Relaxed point defects in Ba5Sc6O14 (Cmc21)

Each is one defect in a periodic cell, named by the atoms that it adds and removes. Nearby atoms may have rearranged, and its site needn't be the most stable one. Unless it was free, the lattice is the bulk crystal's, which may come from another functional.

Sn in place of one Sc atom (Ba20O56Sc23Sn, charge +1), loosely relaxed in r2SCAN:
100
Lattice="0 -12.1874 0 12.9332 0 0 6.4666 -6.0937 11.6644" pbc="T T T"
Ba 0.012 -11.97 0.021
Ba 6.375 -5.928 0.079
Ba 1.821 -8.203 0.523
Ba 11.127 -8.22 0.534
Ba 4.658 -2.112 0.533
Ba 8.266 -2.074 0.582
O 12.924 -6.03 1.15
O 6.48 -12.15 1.159
O 12.944 -9.83 1.514
O 6.469 -3.752 1.51
O 2.84 -12.523 1.855
O 10.073 -12.524 1.868
O 9.312 -9.481 1.949
O 3.684 -6.417 1.852
O 9.311 -6.425 1.866
O 2.835 -3.392 1.935
O 10.087 -3.389 1.942
O 3.624 -9.482 1.95
O 6.47 -7.809 2.021
O 12.927 -1.682 2.006
Sc 4.649 -7.948 2.742
Sc 8.298 -7.937 2.736
Sc 1.819 -1.843 2.714
Sc 11.105 -1.841 2.721
Sc 6.469 -12.006 3.113
Sc 3.102 -11.005 3.103
Sc 9.822 -10.999 3.112
Sc 12.936 -5.917 3.11
Sc 3.369 -4.9 3.098
Sc 9.578 -4.905 3.114
Sc 12.939 -9.724 3.442
Sc 6.473 -3.638 3.437
O 6.481 -13.877 3.783
O 12.938 -7.778 3.805
O 4.793 -11.419 4.068
O 8.131 -11.402 4.078
O 11.273 -5.31 4.07
O 14.617 -5.334 4.061
O 11.291 -10.405 4.342
O 4.811 -4.273 4.342
O 8.12 -4.302 4.347
O 14.587 -10.391 4.351
O 10.928 -13.962 4.666
O 14.928 -13.958 4.661
O 4.456 -7.883 4.684
O 8.483 -7.874 4.678
Ba 4.455 -13.724 5.533
Ba 8.481 -13.695 5.562
Ba 10.922 -7.588 5.57
Ba 14.943 -7.593 5.56
Ba 12.906 -12.438 5.797
Ba 6.483 -6.305 5.848
Ba 4.682 -10.068 6.313
Ba 14.737 -3.988 6.339
Ba 8.293 -10.075 6.357
Ba 11.116 -3.99 6.356
O 6.443 -12.213 6.991
O 12.947 -6.138 7.001
O 12.934 -14.535 7.349
O 6.459 -8.458 7.345
O 10.129 -11.841 7.696
O 15.735 -11.848 7.705
O 9.31 -5.758 7.698
O 16.555 -5.784 7.696
O 9.304 -14.882 7.77
O 16.563 -14.896 7.758
O 12.976 -10.427 7.791
O 10.108 -8.799 7.78
O 15.732 -8.836 7.796
O 6.47 -4.418 7.838
Sc 17.58 -16.451 8.541
Sc 8.292 -16.433 8.558
Sn 14.748 -10.363 8.569
Sc 11.113 -10.333 8.557
Sc 9.825 -13.368 8.933
Sc 16.048 -13.42 8.947
Sc 6.459 -12.357 8.943
Sc 9.58 -7.278 8.941
Sc 16.283 -7.265 8.962
Sc 12.932 -6.263 8.955
Sc 12.926 -14.646 9.275
Sc 6.461 -8.56 9.274
O 12.936 -16.588 9.643
O 6.455 -10.501 9.655
O 8.135 -12.953 9.892
O 17.713 -12.955 9.904
O 11.267 -6.875 9.909
O 14.597 -6.894 9.918
O 11.278 -13.969 10.176
O 14.58 -13.962 10.169
O 8.117 -7.894 10.165
O 17.731 -7.9 10.168
O 8.479 -16.499 10.5
O 17.376 -16.511 10.479
O 10.941 -10.411 10.479
O 14.907 -10.403 10.497
Ba 10.918 -16.771 11.416
Ba 14.942 -16.757 11.422
Ba 8.497 -10.671 11.396
Ba 17.419 -10.689 11.453

Sn in place of one Sc atom (Ba20O56Sc23Sn, charge -1), loosely relaxed in r2SCAN:
100
Lattice="0 -12.1874 0 12.9332 0 0 6.4666 -6.0937 11.6644" pbc="T T T"
Ba 6.136 -6.091 0.18
Ba 11.118 -8.262 0.483
Ba 1.808 -8.153 0.535
Ba 4.859 -2.179 0.499
Ba 8.508 -1.958 0.589
O 6.564 -12.199 1.194
O 12.978 -6.042 1.169
O 6.721 -3.834 1.441
O 12.92 -9.837 1.486
O 3.015 -12.603 1.785
O 10.286 -12.569 1.91
O 3.822 -6.509 1.862
O 9.294 -6.479 1.887
O 2.994 -3.455 1.884
O 3.579 -9.567 1.981
O 9.333 -9.533 1.97
O 10.203 -3.445 2
O 13.076 -1.797 1.992
O 6.473 -8.001 2.059
Sc 1.981 -1.905 2.682
Sc 4.652 -8.088 2.819
Sc 8.308 -8.002 2.775
Sc 11.274 -1.925 2.766
Sc 6.523 -12.088 3.148
Sc 3.182 -11.144 3.125
Sc 9.897 -11.042 3.118
Sc 12.99 -5.973 3.132
Sc 3.441 -4.979 3.072
Sc 9.657 -4.971 3.131
Sc 13.021 -9.77 3.415
Sc 6.627 -3.73 3.387
O 6.577 -13.979 3.766
O 13.056 -7.833 3.824
O 14.667 -5.335 4.032
O 4.868 -11.494 4.109
O 8.219 -11.506 4.081
O 11.319 -5.422 4.116
O 4.962 -4.422 4.236
O 14.593 -10.62 4.294
O 11.357 -10.398 4.327
O 8.256 -4.305 4.381
O 15.131 -14.001 4.623
O 11.037 -14.039 4.697
O 4.41 -7.965 4.742
O 8.486 -7.928 4.713
Ba 8.575 -13.771 5.545
Ba 10.972 -7.771 5.561
Ba 4.673 -14.024 5.679
Ba 14.951 -7.535 5.723
Ba 13.06 -12.415 5.869
Ba 6.403 -6.402 6.067
Ba 14.605 -3.956 6.335
Ba 4.49 -10.25 6.416
Ba 8.169 -10.143 6.397
Ba 11.011 -4.11 6.43
O 6.405 -12.292 7.004
O 12.737 -6.178 7.038
O 6.326 -8.684 7.33
O 12.798 -14.551 7.385
O 6.278 -16.115 7.603
O 16.117 -5.752 7.577
O 10.122 -11.868 7.69
O 15.491 -11.909 7.748
O 12.933 -10.282 7.733
O 8.964 -5.781 7.729
O 16.402 -15 7.797
O 9.249 -14.909 7.82
O 9.991 -8.821 7.788
O 15.672 -8.858 7.868
Sc 8.026 -16.359 8.517
Sc 11.093 -10.323 8.527
Sc 17.503 -4.496 8.537
Sn 14.637 -10.351 8.845
Sc 15.911 -13.493 8.935
Sc 9.738 -13.358 8.949
Sc 9.395 -7.305 8.932
Sc 6.372 -12.349 8.966
Sc 16.301 -7.256 8.995
O 5.395 -6.455 8.962
Sc 12.855 -6.305 8.988
Sc 12.77 -14.681 9.301
Sc 6.147 -8.406 9.267
O 6.328 -10.49 9.63
O 12.728 -16.621 9.662
O 17.591 -12.957 9.867
O 8.076 -12.891 9.919
O 11.126 -6.908 9.886
O 14.552 -6.831 9.963
O 7.944 -7.97 10.134
O 11.139 -13.985 10.237
O 14.413 -13.991 10.205
O 17.252 -8.415 10.425
O 8.262 -16.442 10.47
O 17.188 -16.387 10.493
O 10.923 -10.449 10.47
Ba 8.379 -10.49 11.293
Ba 10.679 -16.874 11.372
Ba 14.771 -16.649 11.394
Ba 17.415 -10.769 11.455
Ba 19.207 -18.067 11.595

Sn in place of one Sc atom (Ba20O56Sc23Sn, atomic moments summing to 0.6 μB), loosely relaxed in r2SCAN:
100
Lattice="0 -12.1874 0 12.9332 0 0 6.4666 -6.0937 11.6644" pbc="T T T"
Ba 12.935 -11.956 0.019
Ba 11.129 -8.164 0.503
Ba 4.627 -2.08 0.531
Ba 1.813 -8.22 0.55
Ba 8.263 -2.014 0.55
O 6.478 -12.095 1.154
O 12.92 -6.048 1.167
O 12.917 -9.827 1.539
O 6.464 -3.722 1.467
O 9.325 -6.395 1.832
O 2.837 -12.515 1.88
O 10.099 -12.496 1.883
O 3.655 -9.48 1.942
O 9.318 -9.448 1.935
O 3.632 -6.413 1.852
O 2.822 -3.384 1.939
O 10.081 -3.355 1.92
O 6.475 -7.742 1.96
O 12.928 -1.676 2.01
Sc 4.664 -7.917 2.703
Sc 8.292 -7.896 2.692
Sc 1.817 -1.836 2.726
Sc 11.105 -1.828 2.727
Sc 6.481 -11.978 3.106
Sc 3.125 -10.987 3.111
Sc 9.828 -10.961 3.104
Sc 12.949 -5.912 3.12
Sc 3.366 -4.892 3.096
Sc 9.593 -4.881 3.08
Sc 6.484 -3.622 3.396
Sc 12.938 -9.717 3.467
O 6.505 -13.862 3.75
O 12.951 -7.772 3.82
O 4.806 -11.415 4.078
O 8.146 -11.382 4.077
O 11.278 -5.29 4.054
O 14.623 -5.313 4.075
O 4.828 -4.257 4.315
O 8.123 -4.301 4.309
O 11.282 -10.38 4.373
O 14.6 -10.383 4.357
O 4.488 -7.841 4.649
O 8.481 -7.839 4.637
O 10.93 -13.967 4.674
O 14.943 -13.958 4.671
Ba 4.48 -13.73 5.512
Ba 10.916 -7.581 5.543
Ba 8.478 -13.698 5.569
Ba 14.984 -7.598 5.565
Ba 12.96 -12.494 5.842
Ba 6.483 -6.296 5.825
Ba 4.682 -10.077 6.374
Ba 8.322 -10.06 6.358
Ba 11.117 -4.004 6.36
Ba 14.78 -3.987 6.367
O 6.433 -12.23 6.977
O 12.967 -6.117 6.98
O 12.939 -14.608 7.29
O 6.516 -8.433 7.327
O 15.714 -11.692 7.711
O 10.284 -8.862 7.749
O 9.329 -5.83 7.688
O 16.58 -5.712 7.689
O 9.268 -14.94 7.751
O 16.579 -14.803 7.762
O 9.916 -11.869 7.76
O 15.862 -8.767 7.819
O 6.475 -4.42 7.823
O 12.873 -11.514 8.449
Sc 8.295 -16.506 8.549
Sc 17.59 -16.376 8.538
Sn 14.525 -10.235 8.532
Sc 11.109 -10.507 8.629
Sc 15.993 -13.286 8.905
Sc 6.435 -12.351 8.933
Sc 9.676 -7.356 8.909
Sc 12.973 -6.242 8.938
Sc 9.729 -13.444 8.955
Sc 16.343 -7.213 8.966
Sc 12.911 -14.575 9.224
Sc 6.512 -8.536 9.255
O 12.94 -16.538 9.577
O 6.464 -10.481 9.608
O 8.054 -13.018 9.931
O 17.673 -12.892 9.885
O 11.313 -6.847 9.91
O 14.656 -6.791 9.919
O 14.596 -13.994 10.148
O 8.198 -7.931 10.135
O 11.214 -14.04 10.161
O 17.823 -7.823 10.174
O 8.472 -16.5 10.495
O 17.407 -16.48 10.477
O 10.837 -10.384 10.54
O 14.965 -10.308 10.468
Ba 10.944 -16.722 11.364
Ba 14.937 -16.665 11.365
Ba 8.432 -10.683 11.423
Ba 17.384 -10.611 11.368
Ba 12.9 -11.942 11.588

Sn in place of one Sc atom (Ba20O56Sc23Sn, charge -3), relaxed in r2SCAN:
100
Lattice="0 -12.1874 0 12.9332 0 0 6.4666 -6.0937 11.6644" pbc="T T T"
Ba 4.328 -11.087 0.048
Ba 6.3 -6.041 0.11
Ba 0.34 -12.065 0.326
Ba 4.791 -2.526 0.356
Ba 11.314 -8.215 0.508
Ba 2.099 -8.153 0.593
Ba 8.422 -1.743 0.781
O 13.027 -6.119 1.177
O 6.71 -11.898 1.313
O 2.987 -0.883 1.285
O 13.088 -9.713 1.526
O 6.775 -3.694 1.567
O 6.626 -8.096 1.786
O 4.039 -6.708 1.761
O 9.295 -6.418 1.796
O 10.626 -12.615 1.914
O 13.212 -2.419 1.869
O 9.541 -9.491 1.987
O 3.174 -3.74 2.008
O 10.121 -3.415 1.995
O 3.58 -9.723 2.165
Sc 2.108 -2.153 2.642
Sc 8.38 -7.991 2.67
Sc 11.431 -2.084 2.731
Sc 4.941 -8.373 2.902
Sc 10.179 -11.046 3.061
Sc 13.034 -5.924 3.122
Sc 9.584 -4.956 3.126
Sc 6.579 -11.657 3.249
Sc 3.72 -5.386 3.231
Sn 2.839 -11.394 3.336
Sc 13.299 -9.741 3.478
Sc 6.631 -3.434 3.479
O 13.05 -7.769 3.828
O 6.555 -13.657 3.878
O 8.484 -11.475 4.006
O 14.757 -5.401 4.002
O 5.944 -9.904 4.067
O 11.303 -5.367 4.056
O 11.596 -10.406 4.31
O 4.396 -7.137 4.424
O 5.056 -4.228 4.363
O 8.255 -4.157 4.421
O 15.032 -14.215 4.65
O 8.55 -7.65 4.599
O 11.141 -14.093 4.659
O 14.907 -9.925 4.797
Ba 8.694 -13.584 5.54
Ba 11.028 -7.768 5.515
Ba 4.509 -13.877 5.585
Ba 15.003 -7.49 5.651
Ba 13.109 -12.48 5.79
Ba 6.479 -6.135 5.887
Ba 7.916 -9.885 6.101
Ba 4.348 -10.161 6.254
Ba 14.677 -4.014 6.298
Ba 10.996 -4.082 6.373
O 6.199 -12.137 6.96
O 12.818 -6.131 7.036
O 12.844 -14.629 7.318
O 6.101 -8.368 7.307
O 9.774 -11.861 7.529
O 15.428 -11.944 7.594
O 9.825 -8.785 7.643
O 12.661 -10.468 7.742
O 9.149 -5.705 7.737
O 9.241 -14.852 7.831
O 16.421 -14.897 7.806
O 16.451 -5.755 7.786
O 15.587 -8.795 7.897
O 6.371 -4.289 7.941
Sc 10.809 -10.37 8.399
Sc 14.492 -10.381 8.479
Sc 17.455 -16.414 8.639
Sc 8.214 -16.371 8.661
Sc 15.817 -13.368 8.925
Sc 9.607 -13.249 8.945
Sc 6.275 -12.283 8.924
Sc 9.416 -7.293 8.884
Sc 16.094 -7.265 9.032
Sc 12.79 -6.246 9.001
Sc 12.663 -14.68 9.243
Sc 6.188 -8.51 9.235
O 12.612 -16.601 9.735
O 6.235 -10.444 9.654
O 17.522 -12.9 9.849
O 11.16 -7.045 9.84
O 7.901 -12.951 9.913
O 7.86 -7.79 10.027
O 14.446 -6.775 10.037
O 14.34 -14.046 10.116
O 11.144 -13.741 10.097
O 10.549 -10.527 10.329
O 17.488 -7.956 10.272
O 14.723 -10.686 10.371
O 8.502 -16.507 10.585
O 17.213 -16.393 10.554
Ba 14.751 -16.438 11.437
Ba 17.074 -10.677 11.353
Ba 8.164 -10.526 11.549

Sn in place of one Sc atom (Ba20O56Sc23Sn, charge -2, atomic moments summing to 0.3 μB), loosely relaxed in r2SCAN:
100
Lattice="0 -12.1874 0 12.9332 0 0 6.4666 -6.0937 11.6644" pbc="T T T"
Ba 12.875 -11.946 0.098
Ba 11.09 -8.104 0.543
Ba 1.775 -8.168 0.62
Ba 4.663 -2.049 0.61
Ba 8.36 -2.019 0.618
O 6.526 -12.101 1.164
O 12.939 -6.081 1.191
O 12.787 -9.749 1.458
O 6.517 -3.672 1.51
O 12.975 -2.396 1.651
O 2.927 -12.428 1.847
O 10.202 -12.435 1.806
O 3.883 -9.391 1.885
O 9.168 -9.388 1.897
O 9.399 -6.289 1.9
O 3.516 -6.301 1.951
O 6.496 -7.368 2.104
O 2.866 -3.191 2.062
O 10.151 -3.224 2.059
Sc 8.313 -7.766 2.729
Sc 4.677 -7.749 2.731
Sc 11.403 -1.664 2.729
Sc 1.594 -1.624 2.746
Sc 9.771 -10.919 3.021
O 13.015 -12.239 3.141
Sc 6.443 -11.979 3.102
Sn 2.963 -10.803 3.112
Sc 12.988 -6.048 3.155
Sc 9.686 -4.777 3.163
Sc 3.299 -4.741 3.175
Sc 12.919 -10.121 3.355
Sc 6.495 -3.615 3.443
O 13.125 -7.96 3.717
O 6.447 -13.85 3.789
O 8.127 -11.41 4.042
O 4.744 -11.349 4.01
O 11.319 -5.428 4.112
O 14.584 -5.306 4.133
O 11.115 -10.228 4.305
O 4.849 -4.264 4.366
O 8.157 -4.242 4.369
O 10.962 -14.068 4.672
O 14.88 -14.069 4.697
O 4.504 -7.858 4.675
O 8.524 -7.835 4.667
Ba 4.372 -13.668 5.492
Ba 8.522 -13.707 5.523
Ba 11.071 -7.779 5.472
Ba 14.984 -7.559 5.597
Ba 6.526 -6.306 5.808
Ba 12.818 -12.518 5.885
Ba 8.358 -10.074 6.33
Ba 4.708 -10.062 6.37
Ba 11.112 -4.074 6.387
Ba 14.711 -3.979 6.39
O 6.514 -12.147 7.02
O 12.954 -6.161 7.028
O 6.549 -8.44 7.318
O 12.886 -14.609 7.378
O 16.624 -14.869 7.746
O 10.064 -11.88 7.73
O 15.886 -11.849 7.716
O 16.526 -5.749 7.7
O 9.254 -14.891 7.787
O 10.237 -8.838 7.756
O 15.79 -8.798 7.799
O 9.362 -5.734 7.768
O 6.484 -4.498 7.845
O 12.956 -10.981 8.422
Sc 17.594 -16.447 8.533
Sc 8.278 -16.45 8.603
Sc 14.826 -10.386 8.615
Sc 11.099 -10.422 8.679
Sc 9.674 -7.318 8.907
Sc 16.291 -7.273 8.948
Sc 9.768 -13.393 8.984
Sc 16.133 -13.37 8.95
Sc 6.503 -12.264 8.988
Sc 12.962 -6.254 8.979
Sc 12.932 -14.606 9.3
Sc 6.526 -8.475 9.255
O 12.932 -16.562 9.652
O 6.501 -10.402 9.674
O 17.784 -12.903 9.931
O 11.313 -6.882 9.933
O 14.626 -6.844 9.941
O 8.125 -12.919 9.983
O 8.184 -7.814 10.129
O 17.816 -7.763 10.132
O 11.264 -13.974 10.188
O 14.634 -13.975 10.156
O 17.383 -16.455 10.465
O 8.445 -16.425 10.548
O 15.141 -10.315 10.541
O 10.785 -10.34 10.594
Ba 10.894 -16.77 11.387
Ba 14.966 -16.708 11.359
Ba 12.999 -11.809 11.568
Ba 8.362 -10.519 11.61
Ba 17.556 -10.5 11.573

Cd in place of one Sc atom (Ba20CdO56Sc23, charge -1), loosely relaxed in r2SCAN:
100
Lattice="0 -12.1874 0 12.9332 0 0 6.4666 -6.0937 11.6644" pbc="T T T"
Ba 0.039 -11.987 0.013
Ba 1.81 -8.231 0.531
Ba 11.138 -8.221 0.535
Ba 4.671 -2.172 0.515
Ba 8.292 -2.097 0.526
O 6.516 -12.183 1.145
O 12.916 -6.027 1.152
O 12.934 -9.86 1.532
O 6.503 -3.76 1.517
O 2.894 -12.622 1.657
O 3.623 -6.368 1.834
O 10.11 -12.516 1.863
O 9.288 -9.479 1.936
O 3.669 -9.365 1.851
O 9.361 -6.422 1.872
O 2.823 -3.408 1.937
O 10.114 -3.379 1.941
O 6.485 -7.697 2.013
O 12.951 -1.661 2.007
Sc 4.641 -7.89 2.7
Sc 8.298 -7.911 2.716
Sc 1.866 -1.804 2.678
Sc 11.132 -1.831 2.725
Sc 6.501 -12.035 3.116
Cd 3.004 -11.018 3.136
Sc 9.835 -10.989 3.1
Sc 12.921 -5.903 3.107
Sc 3.347 -4.898 3.12
Sc 9.592 -4.89 3.108
Sc 6.481 -3.65 3.445
Sc 12.933 -9.716 3.472
O 6.519 -13.904 3.814
O 12.879 -7.762 3.781
O 4.926 -11.428 4.116
O 8.175 -11.429 4.08
O 11.269 -5.29 4.086
O 14.588 -5.326 4.075
O 4.815 -4.285 4.345
O 8.127 -4.325 4.347
O 11.267 -10.371 4.352
O 14.957 -13.964 4.642
O 14.495 -10.251 4.567
O 10.948 -13.964 4.668
O 8.46 -7.867 4.662
O 4.43 -7.804 4.657
Ba 4.463 -13.67 5.531
Ba 8.508 -13.696 5.586
Ba 10.891 -7.585 5.578
Ba 14.903 -7.62 5.568
Ba 12.976 -12.399 5.866
Ba 6.44 -6.314 5.85
Ba 4.593 -10.062 6.281
Ba 8.236 -10.085 6.343
Ba 14.797 -3.976 6.344
Ba 11.133 -3.974 6.365
O 6.48 -12.238 7.002
O 12.927 -6.1 7.01
O 6.417 -8.466 7.328
O 12.973 -14.573 7.358
O 10.048 -11.858 7.668
O 15.762 -11.869 7.695
O 10.073 -8.819 7.745
O 9.34 -5.774 7.693
O 16.58 -5.75 7.702
O 9.322 -14.9 7.782
O 16.596 -14.884 7.762
O 15.741 -8.789 7.775
O 6.488 -4.424 7.845
O 12.918 -10.541 7.87
Sc 11.083 -10.366 8.538
Sc 14.75 -10.355 8.55
Sc 8.314 -16.457 8.556
Sc 17.598 -16.431 8.561
Sc 9.809 -13.362 8.934
Sc 16.039 -13.392 8.935
Sc 6.457 -12.364 8.949
Sc 9.583 -7.308 8.925
Sc 16.281 -7.279 8.927
Sc 12.918 -6.262 8.964
Sc 12.917 -14.666 9.29
Sc 6.442 -8.57 9.257
O 12.873 -16.603 9.695
O 6.458 -10.506 9.654
O 8.12 -12.975 9.907
O 17.721 -12.973 9.909
O 11.277 -6.954 9.89
O 14.604 -6.855 9.901
O 11.304 -13.878 10.142
O 8.095 -7.882 10.13
O 14.588 -14.02 10.173
O 17.729 -7.903 10.167
O 8.478 -16.512 10.497
O 17.404 -16.491 10.501
O 10.891 -10.425 10.479
O 14.934 -10.415 10.492
Ba 14.953 -16.768 11.397
Ba 8.466 -10.696 11.416
Ba 17.368 -10.689 11.401
Ba 10.878 -16.908 11.527
Ba 12.91 -11.976 11.651

Cd in place of one Sc atom (Ba20CdO56Sc23, charge +1), loosely relaxed in r2SCAN:
100
Lattice="0 -12.1874 0 12.9332 0 0 6.4666 -6.0937 11.6644" pbc="T T T"
Ba 12.905 -11.992 0.07
Ba 6.129 -6.028 0.082
Ba 4.698 -2.142 0.481
Ba 11.226 -8.27 0.606
Ba 1.846 -8.2 0.564
Ba 8.348 -1.803 0.721
O 6.512 -12.056 1.179
O 12.92 -5.981 1.156
O 6.636 -3.744 1.372
O 13.025 -9.879 1.597
O 3.804 -6.42 1.834
O 9.343 -6.414 1.798
O 2.914 -12.514 1.88
O 10.212 -12.53 1.939
O 2.921 -3.389 1.918
O 10.112 -3.388 1.901
O 3.621 -9.496 2.017
O 9.352 -9.486 1.952
O 6.5 -7.912 1.96
O 13.01 -1.727 2.066
Sc 8.33 -7.925 2.689
Sc 1.917 -1.847 2.738
Sc 4.705 -7.979 2.759
Sc 11.182 -1.906 2.756
Sc 6.482 -11.954 3.136
Sc 9.877 -10.982 3.133
Sc 12.952 -5.87 3.112
Sc 3.428 -4.904 3.073
Sc 9.608 -4.911 3.075
Sc 3.128 -11.022 3.182
Sc 6.556 -3.628 3.328
Sc 13.008 -9.706 3.518
O 6.562 -13.868 3.679
O 12.99 -7.743 3.78
O 14.648 -5.254 4.027
O 4.825 -11.408 4.141
O 8.175 -11.402 4.072
O 11.281 -5.304 4.07
O 4.906 -4.262 4.249
O 8.145 -4.312 4.296
O 11.32 -10.355 4.37
O 14.639 -10.378 4.458
O 8.504 -7.831 4.628
O 10.933 -14.034 4.689
O 15.04 -13.907 4.684
O 4.532 -7.805 4.687
Ba 15.025 -7.457 5.527
Ba 4.59 -13.803 5.556
Ba 8.491 -13.693 5.583
Ba 10.944 -7.642 5.552
Ba 12.879 -12.477 5.786
Ba 6.541 -6.239 5.865
Ba 8.216 -10.041 6.339
Ba 4.652 -10.012 6.402
Ba 11.057 -4.047 6.397
Ba 14.717 -3.907 6.363
O 6.416 -12.26 6.991
O 12.899 -6.171 7.013
O 12.868 -14.566 7.343
O 6.461 -8.396 7.381
O 9.842 -11.861 7.709
O 15.87 -8.549 7.717
O 9.169 -5.774 7.71
O 16.487 -5.595 7.736
O 9.261 -14.911 7.788
O 16.475 -14.765 7.788
O 10.064 -8.801 7.756
O 6.404 -4.254 7.804
O 15.939 -11.651 7.949
O 12.688 -10.884 7.865
Cd 14.35 -9.827 8.175
Sc 8.211 -16.42 8.585
Sc 17.534 -16.296 8.582
Sc 10.935 -10.417 8.567
Sc 6.413 -12.399 8.948
Sc 9.504 -7.302 8.929
Sc 9.709 -13.394 8.961
Sc 16.277 -7.112 8.999
Sc 12.877 -6.269 8.967
Sc 15.979 -13.357 9.115
Sc 12.825 -14.652 9.271
Sc 6.39 -8.562 9.301
O 15.614 -11.271 9.394
O 12.814 -16.592 9.634
O 6.353 -10.521 9.634
O 11.198 -6.882 9.896
O 17.758 -13.134 9.968
O 8.057 -12.974 9.958
O 14.534 -6.907 9.96
O 14.48 -14.077 10.238
O 11.186 -13.964 10.196
O 8.067 -7.935 10.184
O 17.694 -7.844 10.219
O 8.412 -16.48 10.531
O 17.329 -16.516 10.521
O 10.833 -10.441 10.524
Ba 10.845 -16.815 11.449
Ba 14.847 -16.59 11.389
Ba 17.376 -10.771 11.415
Ba 8.383 -10.611 11.415

Cd in place of one Sc atom (Ba20CdO56Sc23, charge +3), loosely relaxed in r2SCAN:
100
Lattice="0 -12.1874 0 12.9332 0 0 6.4666 -6.0937 11.6644" pbc="T T T"
Ba 12.915 -12.001 0.089
Ba 6.098 -6.022 0.077
Ba 4.695 -2.104 0.506
Ba 11.251 -8.261 0.639
Ba 1.841 -8.18 0.592
Ba 8.321 -1.792 0.742
O 12.908 -5.94 1.15
O 6.497 -12.012 1.165
O 6.622 -3.747 1.363
O 13.043 -9.892 1.615
O 3.802 -6.424 1.844
O 9.364 -6.415 1.812
O 2.879 -12.512 1.895
O 6.507 -7.916 1.938
O 2.914 -3.377 1.921
O 10.101 -3.375 1.896
O 10.206 -12.525 1.951
O 3.625 -9.488 2.018
O 9.358 -9.479 1.954
O 12.998 -1.746 2.056
Sc 4.718 -7.978 2.746
Sc 8.331 -7.921 2.672
Sc 1.896 -1.853 2.742
Sc 11.173 -1.902 2.752
Sc 6.472 -11.928 3.133
Sc 9.877 -10.973 3.144
Sc 12.949 -5.839 3.117
Sc 3.43 -4.893 3.071
Sc 9.604 -4.894 3.077
Sc 3.109 -11.007 3.182
Sc 6.549 -3.621 3.319
Sc 13.002 -9.696 3.531
O 6.557 -13.852 3.638
O 12.977 -7.724 3.751
O 14.65 -5.243 4.027
O 4.809 -11.408 4.135
O 8.165 -11.385 4.074
O 11.281 -5.272 4.074
O 8.141 -4.297 4.295
O 4.898 -4.24 4.253
O 11.313 -10.342 4.395
O 14.641 -10.346 4.484
O 8.499 -7.827 4.629
O 10.924 -14.023 4.7
O 15.013 -13.905 4.703
O 4.553 -7.799 4.688
Ba 4.578 -13.809 5.53
Ba 10.943 -7.607 5.535
Ba 15.026 -7.459 5.489
Ba 8.477 -13.692 5.564
Ba 12.862 -12.479 5.792
Ba 6.554 -6.219 5.865
Ba 8.24 -10.035 6.341
Ba 4.681 -9.977 6.362
Ba 11.065 -4.041 6.406
Ba 14.705 -3.934 6.376
O 6.402 -12.282 6.994
O 12.912 -6.206 7.007
O 12.874 -14.562 7.335
O 6.483 -8.39 7.374
O 9.837 -11.859 7.717
O 10.127 -8.805 7.748
O 15.837 -8.587 7.688
O 9.19 -5.775 7.717
O 9.245 -14.913 7.781
O 16.502 -14.802 7.783
O 16.479 -5.62 7.755
O 6.413 -4.285 7.804
O 16 -11.702 7.905
O 12.74 -11.056 8.069
Cd 14.294 -9.809 8.146
Sc 8.215 -16.428 8.576
Sc 17.549 -16.332 8.573
Sc 10.942 -10.434 8.578
Sc 9.521 -7.318 8.925
Sc 9.699 -13.406 8.963
Sc 6.412 -12.406 8.974
Sc 16.259 -7.157 8.988
Sc 12.878 -6.276 8.977
Sc 16.005 -13.427 9.12
Sc 12.827 -14.638 9.262
O 15.66 -11.298 9.258
Sc 6.396 -8.56 9.295
O 12.835 -16.586 9.605
O 6.339 -10.523 9.623
O 11.198 -6.871 9.903
O 17.75 -13.12 9.991
O 8.052 -12.978 9.969
O 14.525 -6.938 9.957
O 14.489 -14.072 10.235
O 11.174 -13.987 10.192
O 8.078 -7.945 10.176
O 17.687 -7.854 10.204
O 8.409 -16.473 10.54
O 17.345 -16.479 10.532
O 10.799 -10.431 10.533
Ba 10.861 -16.794 11.436
Ba 14.855 -16.595 11.386
Ba 17.383 -10.757 11.432
Ba 8.358 -10.591 11.423
